Relaxed structures from a DFT study of SiH2CH3 adsorbed on Si-terminated TiSi(210) (axes b < c < a)

They can include metastable forms and reference structures, such as a clean host or a free molecule. Learned potentials proposed many of the starting structures, and made any amorphous part.

A slab (CH5Si33Ti32), relaxed in rev-vdW-DF2 with the first 36 atoms held:
71
Lattice="10.9641 0 0 -4.5495 8.8918 0 0 0 25" pbc="T T F"
Si -0.157 1.901 6
Si 4.657 3.206 6
Si -2.432 6.347 6
Si 2.382 7.652 6
Ti 2.087 3.151 6.142
Ti 6.984 4.295 6.142
Ti -0.188 7.597 6.142
Ti 4.709 8.741 6.142
Ti 1.447 0.019 6.636
Ti 6.344 1.162 6.636
Ti -0.828 4.465 6.636
Ti 4.069 5.608 6.636
Si 3.774 1.107 6.778
Si 8.588 2.413 6.778
Si 1.499 5.553 6.778
Si 6.313 6.859 6.778
Si 8.401 0.67 8.426
Si 2.251 1.975 8.426
Si 6.126 5.116 8.426
Si -0.024 6.421 8.426
Ti -0.319 1.92 8.568
Ti 4.578 3.064 8.568
Ti -2.594 6.366 8.568
Ti 2.303 7.51 8.568
Ti 7.73 3.234 9.062
Ti 1.663 4.377 9.062
Ti 5.455 7.68 9.062
Ti -0.612 8.823 9.062
Si 6.182 1.181 9.204
Si -0.907 4.322 9.204
Si 3.907 5.627 9.204
Si -3.182 8.768 9.204
Si -0.155 0.744 10.852
Si 3.72 3.885 10.852
Si -2.43 5.19 10.852
Si 1.445 8.331 10.852
Ti 8.232 0.697 11.035
Ti 2.183 1.811 11.033
Ti 5.951 5.141 11.043
Ti -0.095 6.259 11.037
Ti 5.303 1.994 11.521
Ti -0.755 3.146 11.503
Ti 3.039 6.449 11.509
Ti -3.023 7.586 11.509
Si 7.612 3.136 11.626
Si 1.527 4.337 11.619
Si 5.347 7.58 11.624
Si -0.758 8.773 11.63
Ti 1.325 8.281 13.339
Ti -0.209 0.62 13.352
Si 1.296 2.704 13.45
Ti 3.568 3.898 13.43
Ti -2.481 5.066 13.354
Si 6.197 3.921 13.526
Si -0.977 7.157 13.514
Si 3.913 8.364 13.512
Ti 2.941 0.818 13.81
Ti 7.94 1.917 13.762
Ti 0.67 5.276 13.75
Ti 5.607 6.358 13.77
Si 5.385 1.744 14.152
Si -0.898 3.195 14.197
Si 2.964 6.301 14.178
Si -3.21 7.625 14.199
H 3.264 3.984 15.333
H 2.713 1.336 15.716
Si 3.767 2.513 15.658
C 4.297 2.674 17.449
H 5.104 3.416 17.534
H 4.657 1.708 17.83
H 3.45 3.004 18.068

A slab (CH5Si33Ti32), relaxed in rev-vdW-DF2 with the first 36 atoms held:
71
Lattice="10.9641 0 0 -4.5495 8.8918 0 0 0 25" pbc="T T F"
Si -0.157 1.901 6
Si 4.657 3.206 6
Si -2.432 6.347 6
Si 2.382 7.652 6
Ti 2.087 3.151 6.142
Ti 6.984 4.295 6.142
Ti -0.188 7.597 6.142
Ti 4.709 8.741 6.142
Ti 1.447 0.019 6.636
Ti 6.344 1.162 6.636
Ti -0.828 4.465 6.636
Ti 4.069 5.608 6.636
Si 3.774 1.107 6.778
Si 8.588 2.413 6.778
Si 1.499 5.553 6.778
Si 6.313 6.859 6.778
Si 8.401 0.67 8.426
Si 2.251 1.975 8.426
Si 6.126 5.116 8.426
Si -0.024 6.421 8.426
Ti -0.319 1.92 8.568
Ti 4.578 3.064 8.568
Ti -2.594 6.366 8.568
Ti 2.303 7.51 8.568
Ti 7.73 3.234 9.062
Ti 1.663 4.377 9.062
Ti 5.455 7.68 9.062
Ti -0.612 8.823 9.062
Si 6.182 1.181 9.204
Si -0.907 4.322 9.204
Si 3.907 5.627 9.204
Si -3.182 8.768 9.204
Si -0.155 0.744 10.852
Si 3.72 3.885 10.852
Si -2.43 5.19 10.852
Si 1.445 8.331 10.852
Ti 8.235 0.724 11.01
Ti 2.17 1.83 11.035
Ti 5.959 5.123 11.05
Ti -0.104 6.278 11.034
Ti 5.332 2.014 11.524
Ti -0.747 3.152 11.508
Ti 3.046 6.432 11.478
Ti -3.012 7.584 11.508
Si 1.514 4.352 11.621
Si 5.377 7.548 11.63
Si -0.759 8.806 11.616
Si 7.639 3.136 11.716
Si 3.808 8.341 13.249
Ti -0.246 0.655 13.309
Ti 3.59 3.95 13.357
Ti -2.49 5.128 13.373
Ti 1.276 8.392 13.352
Si 1.31 2.747 13.521
Si -0.969 7.193 13.514
Si 6.183 3.984 13.58
Ti 2.955 0.855 13.764
Ti 0.649 5.292 13.755
Ti 7.951 1.821 13.973
Ti 5.539 6.508 13.961
Si 5.241 1.884 14.205
Si -0.924 3.255 14.179
Si 2.907 6.314 14.153
Si -3.185 7.692 14.19
Si 9.698 0.111 15.553
H 8.211 0.684 15.716
H 4.891 7.434 15.73
C 10.501 0.563 17.204
H -0.263 1.644 17.235
H 0.491 0.025 17.308
H 9.845 0.297 18.045

A slab (CH5Si33Ti32), relaxed in rev-vdW-DF2 with the first 36 atoms held:
71
Lattice="10.9641 0 0 -4.5495 8.8918 0 0 0 25" pbc="T T F"
Si -0.157 1.901 6
Si 4.657 3.206 6
Si -2.432 6.347 6
Si 2.382 7.652 6
Ti 2.087 3.151 6.142
Ti 6.984 4.295 6.142
Ti -0.188 7.597 6.142
Ti 4.709 8.741 6.142
Ti 1.447 0.019 6.636
Ti 6.344 1.162 6.636
Ti -0.828 4.465 6.636
Ti 4.069 5.608 6.636
Si 3.774 1.107 6.778
Si 8.588 2.413 6.778
Si 1.499 5.553 6.778
Si 6.313 6.859 6.778
Si 8.401 0.67 8.426
Si 2.251 1.975 8.426
Si 6.126 5.116 8.426
Si -0.024 6.421 8.426
Ti -0.319 1.92 8.568
Ti 4.578 3.064 8.568
Ti -2.594 6.366 8.568
Ti 2.303 7.51 8.568
Ti 7.73 3.234 9.062
Ti 1.663 4.377 9.062
Ti 5.455 7.68 9.062
Ti -0.612 8.823 9.062
Si 6.182 1.181 9.204
Si -0.907 4.322 9.204
Si 3.907 5.627 9.204
Si -3.182 8.768 9.204
Si -0.155 0.744 10.852
Si 3.72 3.885 10.852
Si -2.43 5.19 10.852
Si 1.445 8.331 10.852
Ti 8.224 0.697 11.035
Ti 2.172 1.821 11.043
Ti 5.953 5.143 11.038
Ti -0.097 6.268 11.039
Ti 5.325 1.996 11.512
Ti -0.753 3.143 11.507
Ti 3.043 6.442 11.495
Ti -3.027 7.588 11.51
Si 7.621 3.136 11.636
Si 1.515 4.342 11.619
Si 5.345 7.581 11.614
Si -0.758 8.788 11.626
Ti 3.571 3.958 13.344
Ti -0.21 0.624 13.353
Ti -2.486 5.085 13.354
Ti 1.308 8.367 13.42
Si 1.302 2.733 13.526
Si 6.192 3.966 13.499
Si -0.98 7.167 13.515
Si 3.914 8.357 13.46
Ti 2.881 0.799 13.76
Ti 7.859 1.894 13.827
Ti 0.663 5.268 13.762
Ti 5.58 6.363 13.767
Si 5.104 1.952 14.117
Si -0.935 3.192 14.182
Si 2.978 6.275 14.154
Si -3.217 7.617 14.197
H 1.497 8.16 15.338
Si 6.354 0.793 15.668
H 7.863 1.317 15.691
C 5.901 0.883 17.485
H 4.862 0.556 17.633
H 6.009 1.912 17.855
H 6.562 0.227 18.071

A slab (CH5Si33Ti32), relaxed in rev-vdW-DF2 with the first 36 atoms held:
71
Lattice="10.9641 0 0 -4.5495 8.8918 0 0 0 25" pbc="T T F"
Si -0.157 1.901 6
Si 4.657 3.206 6
Si -2.432 6.347 6
Si 2.382 7.652 6
Ti 2.087 3.151 6.142
Ti 6.984 4.295 6.142
Ti -0.188 7.597 6.142
Ti 4.709 8.741 6.142
Ti 1.447 0.019 6.636
Ti 6.344 1.162 6.636
Ti -0.828 4.465 6.636
Ti 4.069 5.608 6.636
Si 3.774 1.107 6.778
Si 8.588 2.413 6.778
Si 1.499 5.553 6.778
Si 6.313 6.859 6.778
Si 8.401 0.67 8.426
Si 2.251 1.975 8.426
Si 6.126 5.116 8.426
Si -0.024 6.421 8.426
Ti -0.319 1.92 8.568
Ti 4.578 3.064 8.568
Ti -2.594 6.366 8.568
Ti 2.303 7.51 8.568
Ti 7.73 3.234 9.062
Ti 1.663 4.377 9.062
Ti 5.455 7.68 9.062
Ti -0.612 8.823 9.062
Si 6.182 1.181 9.204
Si -0.907 4.322 9.204
Si 3.907 5.627 9.204
Si -3.182 8.768 9.204
Si -0.155 0.744 10.852
Si 3.72 3.885 10.852
Si -2.43 5.19 10.852
Si 1.445 8.331 10.852
Ti 2.172 1.819 11.038
Ti 5.958 5.127 11.031
Ti -0.1 6.267 11.041
Ti 8.219 0.685 11.06
Ti 5.318 2.008 11.488
Ti -0.749 3.144 11.51
Ti 3.046 6.448 11.51
Ti -3.013 7.59 11.509
Si 7.622 3.13 11.645
Si 1.518 4.342 11.621
Si 5.372 7.563 11.588
Si -0.749 8.793 11.633
Ti 3.583 3.913 13.341
Ti -0.218 0.621 13.354
Ti -2.491 5.082 13.357
Si 3.934 8.335 13.411
Si 1.293 2.725 13.519
Si 6.183 3.929 13.513
Si -0.98 7.162 13.527
Ti 1.287 8.365 13.455
Ti 5.596 6.349 13.746
Ti 2.913 0.823 13.765
Ti 7.844 1.876 13.841
Ti 0.649 5.253 13.758
Si 5.16 1.9 14.117
Si -0.947 3.184 14.191
Si 2.983 6.257 14.17
Si -3.214 7.622 14.194
H 1.249 8.475 15.447
Si 2.788 8.857 15.501
H 7.561 1.541 15.722
C 3.427 8.191 17.133
H 4.523 8.267 17.162
H 3.134 7.144 17.281
H 3.016 8.802 17.952

A slab (CH5Si33Ti32), relaxed in rev-vdW-DF2 with the first 36 atoms held:
71
Lattice="10.9641 0 0 -4.5495 8.8918 0 0 0 25" pbc="T T F"
Si -0.157 1.901 6
Si 4.657 3.206 6
Si -2.432 6.347 6
Si 2.382 7.652 6
Ti 2.087 3.151 6.142
Ti 6.984 4.295 6.142
Ti -0.188 7.597 6.142
Ti 4.709 8.741 6.142
Ti 1.447 0.019 6.636
Ti 6.344 1.162 6.636
Ti -0.828 4.465 6.636
Ti 4.069 5.608 6.636
Si 3.774 1.107 6.778
Si 8.588 2.413 6.778
Si 1.499 5.553 6.778
Si 6.313 6.859 6.778
Si 8.401 0.67 8.426
Si 2.251 1.975 8.426
Si 6.126 5.116 8.426
Si -0.024 6.421 8.426
Ti -0.319 1.92 8.568
Ti 4.578 3.064 8.568
Ti -2.594 6.366 8.568
Ti 2.303 7.51 8.568
Ti 7.73 3.234 9.062
Ti 1.663 4.377 9.062
Ti 5.455 7.68 9.062
Ti -0.612 8.823 9.062
Si 6.182 1.181 9.204
Si -0.907 4.322 9.204
Si 3.907 5.627 9.204
Si -3.182 8.768 9.204
Si -0.155 0.744 10.852
Si 3.72 3.885 10.852
Si -2.43 5.19 10.852
Si 1.445 8.331 10.852
Ti 8.229 0.694 11.042
Ti 2.173 1.819 11.038
Ti 5.958 5.144 11.038
Ti -0.104 6.261 11.036
Ti 5.316 1.996 11.511
Ti -0.745 3.15 11.51
Ti 3.042 6.441 11.509
Ti -3.023 7.589 11.495
Si 7.618 3.134 11.626
Si 1.521 4.346 11.635
Si 5.344 7.577 11.619
Si -0.755 8.791 11.614
Ti -0.183 0.582 13.343
Ti 3.602 3.905 13.353
Ti -2.481 5.058 13.42
Ti 1.317 8.361 13.353
Si 1.359 2.702 13.5
Si 6.172 3.905 13.513
Si -0.961 7.176 13.463
Si 3.912 8.349 13.524
Ti 2.945 0.802 13.769
Ti 7.818 1.869 13.759
Ti 0.656 5.264 13.83
Ti 5.594 6.347 13.764
Si -0.913 2.999 14.115
Si 5.228 1.83 14.197
Si 2.974 6.27 14.183
Si -3.199 7.639 14.154
H -2.535 5.333 15.341
Si -1.123 4.687 15.67
H 0.178 5.61 15.694
C -1.316 4.255 17.483
H 8.769 3.612 17.628
H -0.423 3.729 17.848
H -1.449 5.172 18.077
